Relaxed structures from a DFT study of Y in place of Zr paired with a vacancy of O at the 180° domain wall on (100) in polar orthorhombic (Pca21) ZrO2

They can include metastable forms and reference structures, such as a clean host or a free molecule. Learned potentials proposed many of the starting structures, and made any amorphous part.

The defect with the wall at one place (O127YZr63, charge +1), relaxed in r2SCAN+rVV10:
191
Lattice="5.0826 5.0604 0 -5.0826 5.0604 0 -0.0706 -0.079 42.0612" pbc="T T T"
Zr 0.092 4.945 0.164
Zr 0.092 10.005 0.164
O -2.783 5.808 0.611
O 2.299 5.808 0.61
O -1.241 3.421 1.268
O -1.241 8.482 1.268
O 1.3 3.608 1.373
O 1.3 8.668 1.373
O -0.452 0.77 1.968
O -0.452 5.83 1.968
Zr -2.422 4.912 2.453
Zr 2.661 4.912 2.453
Zr 0.074 2.566 2.782
Zr 0.074 7.626 2.782
O -3.091 6.658 3.269
O 1.992 6.658 3.269
O -1.171 3.948 3.872
O 3.911 3.948 3.872
O -3.717 3.93 4.016
O 1.366 3.93 4.016
O -0.586 1.577 4.564
O -0.586 6.638 4.564
Zr -2.449 2.561 5.072
Zr -2.449 7.621 5.072
Zr 0.093 4.912 5.404
Zr 0.093 9.972 5.404
O -3.134 5.905 5.935
O 1.948 5.905 5.935
O -1.173 3.538 6.481
O -1.173 8.598 6.481
O 1.369 3.541 6.655
O 1.369 8.601 6.656
O -0.598 0.843 7.194
O -0.598 5.903 7.195
Zr -2.447 4.915 7.702
Zr 2.636 4.915 7.702
Zr 0.091 2.56 8.029
Zr 0.091 7.62 8.029
O -3.144 6.624 8.58
O 1.939 6.623 8.581
O -1.173 3.93 9.108
O 3.91 3.93 9.108
O -3.713 3.933 9.292
O 1.37 3.934 9.291
O -0.604 1.566 9.827
O -0.603 6.627 9.828
Zr -2.448 2.556 10.332
Zr -2.448 7.617 10.332
Zr 0.091 4.913 10.657
Zr 0.091 9.974 10.658
O -3.147 5.911 11.219
O 1.933 5.912 11.221
O -1.173 3.546 11.739
O -1.173 8.606 11.74
O 1.369 3.538 11.926
O 1.37 8.599 11.929
O -0.607 0.849 12.462
O -0.606 5.908 12.463
Zr -2.448 4.918 12.962
Zr 2.633 4.917 12.962
Zr 0.091 2.56 13.287
Zr 0.091 7.617 13.287
O -3.151 6.622 13.857
O 1.931 6.619 13.862
O -1.173 3.925 14.37
O 3.91 3.923 14.372
O -3.712 3.933 14.564
O 1.368 3.942 14.562
O -0.609 1.558 15.099
O -0.608 6.624 15.105
Zr -2.447 2.559 15.592
Zr -2.452 7.615 15.593
Zr 0.091 4.917 15.923
Zr 0.092 9.965 15.913
O -3.154 5.909 16.494
O 1.926 5.928 16.515
O -1.173 3.557 16.993
O -1.173 8.608 17.006
O 1.371 3.534 17.18
O 1.364 8.587 17.212
O -0.62 0.849 17.728
O -0.599 5.915 17.776
Zr -2.454 4.923 18.232
Zr 2.643 4.916 18.21
Zr 0.089 2.542 18.526
Zr 0.1 7.633 18.582
O -3.176 6.602 19.139
O 1.895 6.579 19.231
O -1.166 3.909 19.605
O 3.931 3.935 19.631
O -3.692 3.939 19.83
O 1.401 3.916 19.76
O -0.629 1.616 20.396
O -0.634 6.629 20.502
Zr -2.45 2.608 20.907
Zr -2.458 7.618 20.895
Zr 0.195 4.877 21.04
Zr -4.978 4.949 21.197
O -3.129 5.96 21.808
O 1.709 6.046 21.896
O -1.2 8.68 22.244
O -1.142 3.913 22.321
O -3.688 3.609 22.402
O 1.355 3.573 22.408
O -0.632 0.935 22.96
Zr -2.61 4.87 23.621
Zr 2.651 4.921 23.562
Zr 0.09 2.616 23.868
Y 0.109 7.632 23.858
O -3.088 6.697 24.325
O 2.064 6.64 24.428
O -1.206 3.969 24.893
O 3.868 4.02 24.993
O -3.749 3.96 25.094
O 1.332 3.967 25.064
O -0.674 6.546 25.592
O -0.5 1.649 25.67
Zr -2.438 2.555 26.203
Zr -2.469 7.645 26.187
Zr -5.019 4.938 26.546
Zr 0.083 4.919 26.529
O -3.112 5.885 26.986
O 1.984 5.877 26.998
O -1.192 3.571 27.57
O -1.198 8.603 27.581
O 1.344 3.52 27.696
O 1.34 8.583 27.681
O -0.479 5.868 28.34
O -0.501 0.804 28.354
Zr -2.471 4.936 28.805
Zr 2.607 4.924 28.824
Zr 0.115 2.59 29.139
Zr 0.114 7.65 29.135
O -2.824 6.786 29.517
O 2.254 6.786 29.515
O -1.286 3.83 30.253
O 3.796 3.829 30.261
O -3.828 4.155 30.258
O 1.252 4.15 30.267
O 0.238 1.723 31.003
O 0.234 6.782 31.004
Zr -2.67 2.582 31.427
Zr 2.414 2.579 31.433
Zr -0.103 4.928 31.754
Zr -0.101 9.987 31.752
O -2.094 5.847 32.161
O 2.989 5.85 32.158
O 1.173 3.506 32.833
O 1.173 8.567 32.83
O -1.37 3.561 32.946
O -1.369 8.622 32.947
O 0.529 0.808 33.528
O 0.529 5.869 33.529
Zr -2.656 4.908 34.039
Zr 2.427 4.909 34.038
Zr -0.109 2.563 34.369
Zr -0.109 7.624 34.37
O -1.99 6.649 34.842
O 3.093 6.649 34.842
O -3.922 3.942 35.433
O 1.161 3.943 35.433
O -1.381 3.937 35.581
O 3.702 3.937 35.581
O 0.561 1.581 36.143
O 0.561 6.642 36.144
Zr -2.651 2.564 36.661
Zr 2.432 2.564 36.66
Zr -0.105 4.912 36.997
Zr -0.105 9.973 36.997
O -1.98 5.892 37.493
O 3.103 5.892 37.493
O 1.164 3.54 38.058
O 1.164 8.601 38.058
O -1.383 3.525 38.191
O -1.383 8.586 38.192
O 0.53 0.811 38.802
O 0.53 5.872 38.802
Zr -2.629 4.908 39.283
Zr 2.453 4.907 39.283
Zr -0.132 2.563 39.613
Zr -0.132 7.623 39.613
O -2.106 6.705 40.095
O 2.977 6.705 40.095
O -3.853 3.867 40.696
O 1.23 3.867 40.696
O -1.313 4.054 40.796
O 3.77 4.054 40.796
O 0.225 1.668 41.457
O 0.225 6.728 41.457
Zr -2.645 2.529 41.901
Zr 2.437 2.529 41.901
